Relaxed surfaces of ScNb2O6 (P21/c)

Miller indices refer to the conventional cell with roughly a = 7.9 Å, b = 4.8 Å, c = 5.7 Å, beta = 94.2°. A slab's termination, or an adsorbate's site, needn't be the most stable one. Unless it was free, the lattice is the bulk crystal's, which may come from another functional.

A (11-1) slab with C added as an adsorbate (CNb12O36Sc6), relaxed in RPBE with the first 36 atoms held:
55
Lattice="7.5374 0 0 -3.5924 8.6079 0 0 0 24.4645" pbc="T T F"
O 5.208 2.873 6.14
O 0.072 8.536 6.138
O -1.179 5.698 6.323
O 3.811 5.138 7.229
O 1.4 6.225 7.18
O 6.324 0.395 7.308
Nb 5.766 4.134 7.291
Nb -0.526 7.279 7.287
O -2.452 7.927 7.297
O 2.5 2.441 7.384
O 0.163 3.488 7.408
Sc 4.395 1.408 7.471
Nb 3.22 7.126 7.53
Sc 0.648 1.394 7.709
Nb 2.003 4.318 7.721
O 5.154 2.975 8.806
O 0.017 8.471 8.787
O -1.038 5.712 8.985
O 3.269 7.144 9.406
O 2.028 4.381 9.577
O 0.555 1.354 9.655
Nb -1 5.685 10.844
O 5.533 0.66 10.94
O 3.173 1.923 10.878
Sc 1.296 2.86 10.982
Sc 5.065 2.86 10.982
O 4.598 5.06 11.024
Nb 2.764 5.886 11.013
O 0.786 6.712 10.975
O -1.785 7.617 10.989
Nb 3.774 8.443 10.951
Nb 3.593 0.036 11.12
O -0.58 3.797 11.086
O 2.038 4.366 12.31
O 0.565 1.34 12.387
O 3.268 7.184 12.559
O 0.067 8.601 12.93
O 4.911 2.842 13.091
O -0.947 5.806 13.128
O 6.117 0.613 14.285
Nb 0.544 1.449 14.331
Sc 1.973 4.285 14.264
O -2.275 7.987 14.251
O 2.408 2.226 14.465
Sc 5.701 4.294 14.482
Nb 3.27 7.192 14.532
Nb 4.366 1.555 14.587
O 0.079 3.313 14.661
O 3.806 5.326 14.674
O 1.45 6.341 14.741
Nb -0.432 6.982 14.667
O 3.721 0.008 15.575
C -2.934 8.371 15.561
O 4.926 2.803 15.761
O -1.109 5.778 15.809
